Fr2MnI4Cl2 (I4/mmm)

This crystal was built from Fr2MnCl6 (Fm-3m; itself a constructed crystal) by replacing 66.7% of the Cl by I in an ordered pattern.

Method
Structure relaxed by r2SCAN in our DFT code. Relaxed separately: the hybrid HSE06 (our DFT code) and PBEsol (our DFT code).

Computing times, on virtual CPUs of a shared AMD EPYC server
Method | k-points | One run
r2SCAN (our DFT code) | 5×5×5 | 98 s on 2 CPUs
r2SCAN (VASP) | 5×5×5 | not given
PBEsol (our DFT code) | 5×5×5 | 91 s on 1 CPU
LAK (VASP) | 5×5×5 | not given
MGGAC (VASP) | 5×5×5 | not given
HSE06 (our DFT code) | 2×2×2 | 74 s on 2 CPUs
HISS (our DFT code) | 2×2×2 | 87 s on 2 CPUs
One run is the wall time to compute the 9-atom cell from scratch, at fixed geometry with those k-points, plus any analysis of its bands, orbitals and charges, which differs between methods. Semilocal runs correct the energies, forces and stresses of HSE06 (our DFT code) and HISS (our DFT code) for a coarse k-mesh, and a single run's time leaves them out.

The formation energy's elemental references include the I2 molecule and antiferromagnetic fcc Mn. Bulk Fr2MnI4Cl2 was computed with parallel spins. At its relaxed geometry under PBEsol, the lower of two antiparallel starts ends within 15 meV per magnetic atom, so the true order is left open. A review of the runs doubts the band gap from HSE06 (our DFT code) and HISS (our DFT code), as the run may have ended in a false, metastable or unconverged electronic or spin state.

Structure
The crystal is tetragonal (I4/mmm). Its primitive cell in extended XYZ format, in Å:
9
Lattice="0 5.8811 5.5661 5.5661 0 5.5661 5.5661 5.8811 0" pbc="T T T"
I 2.758 5.881 5.566
I 8.374 5.881 5.566
I 5.566 5.881 2.758
I 5.566 5.881 8.374
Cl 5.566 2.274 5.566
Cl 5.566 9.488 5.566
Mn 0 0 0
Fr 2.783 2.941 2.783
Fr 8.349 8.822 8.349

Mn has 2 Cl at 2.27 and 4 I at 2.76 Å.

Properties
Property | Method and value
Formation energy (eV/atom) | r2SCAN gives −1.386, HSE06 gives −1.201, PBEsol gives −1.191
Spin moment per atom (μB) | r2SCAN gives 0.34, HSE06 gives 0.33, PBEsol gives 0.36
Volume per atom (Å³) | r2SCAN gives 40.49, HSE06 gives 41.74, PBEsol gives 37.49
Bulk modulus (GPa) | PBEsol gives 12
Shear modulus (GPa) | PBEsol gives 6
Debye temperature from elasticity (K) | PBEsol gives 103

It has no band gap in r2SCAN. It has none in HSE06 or HISS either.

Stability
At 0 K, r2SCAN finds no imaginary vibration at the zone centre.